Relaxed structures: Pnnm RuSb2(110) on Fm-3m CaF2(110)

2 cells of RuSb2(110) on 3 of CaF2(110), with [001] along [1-1-2]; the film is strained by +4.9% and +3.8% in the plane and −1.5% along its normal. The learned potential PET-MAD placed the film on the substrate, for up to three pairs of terminations. DFT then relaxed up to 6 Å on each side of the interface, with the rest of the substrate held and the rest of the film rigid, and the same atoms of each slab alone.

The interface (30 Ca, 60 F, 20 Ru and 40 Sb atoms), relaxed in r2SCAN+rVV10:
150
Lattice="3.8374 5.4269 0 -7.6747 5.4269 0 0 0 53.76" pbc="T T F"
F 0.003 1.426 6.604
F -3.834 4 6.612
F 0.003 4 6.612
F -3.835 6.853 6.604
F 0.003 6.853 6.604
F -3.834 9.427 6.612
Ca -1.916 2.713 6.792
Ca -5.753 8.14 6.792
Ca -1.916 8.14 6.792
Ca -7.673 5.427 8.463
Ca -3.836 5.427 8.463
Ca 0.001 5.427 8.463
F -5.754 4.078 8.568
F -1.916 4.078 8.568
F 1.921 4.078 8.568
F -5.754 6.775 8.566
F -1.917 6.775 8.566
F 1.921 6.775 8.566
F 0.001 1.355 10.45
F -3.836 6.782 10.45
F 0.001 6.782 10.45
Ca -1.918 2.713 10.485
Ca 1.919 2.713 10.485
F -3.836 4.071 10.451
F 0.001 4.071 10.451
Ca -1.918 8.14 10.485
F -3.836 9.498 10.451
Ca 0 0 12.38
F -1.919 1.357 12.38
F -5.756 4.07 12.38
F -1.919 4.07 12.38
F 1.919 4.07 12.38
Ca -3.837 5.427 12.38
Ca 0 5.427 12.38
F -5.756 6.784 12.38
F -1.919 6.784 12.38
F 0 1.357 14.298
Ca -1.919 2.713 14.298
Ca 1.919 2.713 14.298
F -3.837 4.07 14.298
F 0 4.07 14.298
F -3.837 6.784 14.298
F 0 6.784 14.298
Ca -1.919 8.14 14.298
F -3.837 9.497 14.298
Ca 0 0 16.217
F -1.919 1.357 16.217
F -5.756 4.07 16.217
F -1.919 4.07 16.217
F 1.919 4.07 16.217
Ca -3.837 5.427 16.217
Ca 0 5.427 16.217
F -5.756 6.784 16.217
F -1.919 6.784 16.217
F 0 1.357 18.136
Ca -1.919 2.713 18.136
Ca 1.919 2.713 18.136
F -3.837 4.07 18.136
F 0 4.07 18.136
F -3.837 6.784 18.136
F 0 6.784 18.136
Ca -1.919 8.14 18.136
F -3.837 9.497 18.136
F -1.909 1.361 20.04
Ca -3.848 5.427 20.03
Ca 0.011 5.422 20.022
F -1.92 9.493 20.05
F -1.928 4.071 20.05
F 1.926 4.066 20.053
F -5.798 6.782 20.077
F -1.895 6.779 20.073
Ca -3.845 10.839 20.055
F -3.844 4.044 21.936
F -0.01 4.022 21.893
F -3.863 6.775 21.917
Ca -1.928 2.722 21.979
F 0.098 6.749 21.98
Ca -5.758 8.119 22.032
Ca -1.921 8.122 22.032
F -3.822 9.478 21.96
F -0.104 1.325 22.053
Ca -0.013 5.331 23.728
Ca -3.884 5.409 23.747
F -1.918 6.628 23.739
F -1.886 4.042 23.846
F 1.92 4.168 23.791
Ca -3.8 10.805 23.85
F -5.774 4.095 23.881
F -5.757 6.71 23.852
F 1.823 6.736 24.306
Sb -3.295 2.332 26.014
Sb -2.095 5.348 26.576
Sb 0.299 1.675 27.261
Sb 2.21 4.372 27.255
Ru 0.114 5.932 27.848
Ru -1.818 3.122 27.972
Ru -2.963 10.071 28.042
Ru -4.817 7.33 28.051
Sb -4.179 4.772 28.727
Sb -2.181 7.566 28.687
Sb -0.436 4.246 29.948
Sb 1.43 6.948 29.954
Sb -5.724 7.971 30.358
Sb -3.84 10.693 30.363
Sb -4.018 4.714 31.593
Sb -2.099 7.427 31.593
Ru -1.389 4.895 32.34
Ru -6.187 6.255 32.342
Ru 0.53 7.608 32.34
Ru -4.268 8.968 32.342
Sb -0.681 2.37 33.086
Sb 1.237 5.083 33.086
Sb -4.735 7.252 34.343
Sb -2.817 9.965 34.343
Sb -2.322 5.571 34.72
Sb -0.403 8.285 34.72
Sb -0.625 2.315 35.977
Sb 1.293 5.029 35.977
Ru -2.794 3.856 36.726
Ru -0.876 6.57 36.726
Ru -5.671 7.923 36.724
Ru -3.753 10.636 36.724
Sb -4.964 5.398 37.47
Sb -3.045 8.111 37.47
Sb -1.343 4.853 38.727
Sb 0.576 7.567 38.727
Sb 1.07 3.173 39.103
Sb 2.989 5.886 39.103
Sb -4.908 5.344 40.361
Sb -2.989 8.057 40.361
Ru 0.598 1.458 41.109
Ru 2.517 4.171 41.109
Ru -2.279 5.524 41.108
Ru -0.36 8.238 41.108
Sb -1.571 2.999 41.853
Sb 0.347 5.713 41.853
Sb -5.59 7.872 43.091
Sb -3.672 10.585 43.091
Sb -3.201 6.18 43.49
Sb -1.282 8.893 43.49
Sb -1.453 2.912 44.768
Sb 0.466 5.626 44.768
Ru 1.203 3.068 45.428
Ru 3.122 5.781 45.428
Ru -3.735 4.523 45.54
Ru -1.816 7.237 45.54
Sb -5.845 6.02 46.12
Sb -3.926 8.733 46.12
Sb -1.711 5.129 47.154
Sb 0.208 7.842 47.154

The strained slab of Pnnm RuSb2(110) alone (20 Ru and 40 Sb atoms), relaxed in r2SCAN+rVV10:
60
Lattice="3.8374 5.4269 0 -7.6747 5.4269 0 0 0 34.56" pbc="T T F"
Sb -1.901 5.229 6.918
Sb 0.018 7.942 6.918
Sb 0.287 1.646 7.826
Sb 2.206 4.36 7.826
Ru -1.818 3.135 8.478
Ru 0.101 5.848 8.478
Ru -4.852 7.315 8.599
Ru -2.933 10.028 8.599
Sb -4.146 4.781 9.243
Sb -2.228 7.494 9.243
Sb -0.458 4.208 10.515
Sb 1.461 6.922 10.515
Sb -5.737 7.942 10.918
Sb -3.819 10.655 10.918
Sb -4.01 4.68 12.149
Sb -2.091 7.393 12.149
Ru -1.381 4.86 12.896
Ru -6.179 6.221 12.898
Ru 0.538 7.574 12.896
Ru -4.26 8.934 12.898
Sb -0.673 2.336 13.642
Sb 1.245 5.049 13.642
Sb -4.727 7.218 14.899
Sb -2.809 9.931 14.899
Sb -2.314 5.537 15.275
Sb -0.395 8.25 15.275
Sb -0.617 2.281 16.532
Sb 1.301 4.994 16.532
Ru -2.787 3.822 17.281
Ru -0.868 6.535 17.281
Ru -5.663 7.888 17.28
Ru -3.745 10.602 17.28
Sb -4.956 5.364 18.025
Sb -3.037 8.077 18.025
Sb -1.335 4.819 19.282
Sb 0.584 7.532 19.282
Sb 1.078 3.138 19.659
Sb 2.997 5.852 19.659
Sb -4.9 5.309 20.916
Sb -2.981 8.023 20.916
Ru 0.606 1.423 21.665
Ru 2.524 4.137 21.665
Ru -2.271 5.49 21.663
Ru -0.352 8.203 21.663
Sb -1.564 2.965 22.409
Sb 0.355 5.678 22.409
Sb -5.582 7.837 23.647
Sb -3.664 10.551 23.647
Sb -3.193 6.145 24.046
Sb -1.275 8.859 24.046
Sb -1.445 2.878 25.324
Sb 0.474 5.592 25.324
Ru 1.211 3.033 25.983
Ru 3.13 5.747 25.983
Ru -3.727 4.489 26.095
Ru -1.808 7.202 26.095
Sb -5.837 5.986 26.675
Sb -3.918 8.699 26.675
Sb -1.703 5.095 27.709
Sb 0.216 7.808 27.709
